Crystal record: Au4S4IBr3 (P1)

Au4S4IBr3 was built from AuSBr (P-1; itself a constructed crystal) by replacing 25% of the Br by I in an ordered pattern.

Method
The geometry is from r2SCAN+D3(BJ) (our DFT code, 500 eV cutoff). Values from the hybrid HSE06+D3(BJ) (our DFT code) follow a separate relaxation.

Computing times, on virtual CPUs of a shared AMD EPYC server
Method | k-points | One run
r2SCAN+D3(BJ) (our DFT code) | 5×4×4 | 3.6 min on 1 CPU
HSE06+D3(BJ) (our DFT code) | 3×2×2 | 92 s on 1 CPU
One run is the wall time to compute the 12-atom cell from scratch, at fixed geometry with those k-points, plus any analysis of its bands, orbitals and charges, which differs between methods. Semilocal runs correct the energies, forces and stresses of HSE06+D3(BJ) (our DFT code) for a coarse k-mesh, and a single run's time leaves them out.

Spin-orbit coupling is left out of the properties listed below, though the crystal holds I. The formation energy's elemental references include the Br2 molecule, the I2 molecule and the S8 molecule. HSE06+D3(BJ) (our DFT code): In tests on layered crystals, this functional made a layer's own lattice about 1% too small, and put the layers about 3% too close. The HSE06+D3(BJ) k-mesh is coarse, which can put its gap about 0.05 eV off.

Structure
data_Au4S4IBr3
_symmetry_space_group_name_H-M 'P1'
_symmetry_Int_Tables_number 1
_cell_length_a 5.79
_cell_length_b 7.534
_cell_length_c 7.547
_cell_angle_alpha 84.12
_cell_angle_beta 80.85
_cell_angle_gamma 73.34
loop_
_atom_site_label
_atom_site_fract_x
_atom_site_fract_y
_atom_site_fract_z
S1 0.6521 0.8879 0.018
S2 0.1502 0.3857 0.5257
S3 0.3463 0.117 0.9802
S4 0.8494 0.6142 0.4765
I1 0.2214 0.6469 0.0154
Br1 0.7101 0.167 0.5302
Br2 0.7826 0.3386 0.9848
Br3 0.2904 0.8356 0.4702
Au1 0.9981 0.0036 0.9986
Au2 0.4994 0.5008 0.5011
Au3 0.751 0.7553 0.7443
Au4 0.2491 0.2472 0.2549

Stability
At 0 K, r2SCAN+D3(BJ) finds no imaginary vibration at the zone centre.

Properties
Band gap (eV): r2SCAN+D3(BJ) gives 0.46, HSE06+D3(BJ) gives 0.93
Formation energy (eV/atom): r2SCAN+D3(BJ) gives −0.232, HSE06+D3(BJ) gives −0.184
Volume per atom (Å³): r2SCAN+D3(BJ) gives 25.90, HSE06+D3(BJ) gives 24.77
Bulk modulus (GPa): HSE06+D3(BJ) gives 29

In r2SCAN+D3(BJ) the gap is indirect; the conduction edge is mainly Br p, Au d and S p. Local-orbital LDA in the program SIESTA has no result, as it relaxes the crystal to another structure.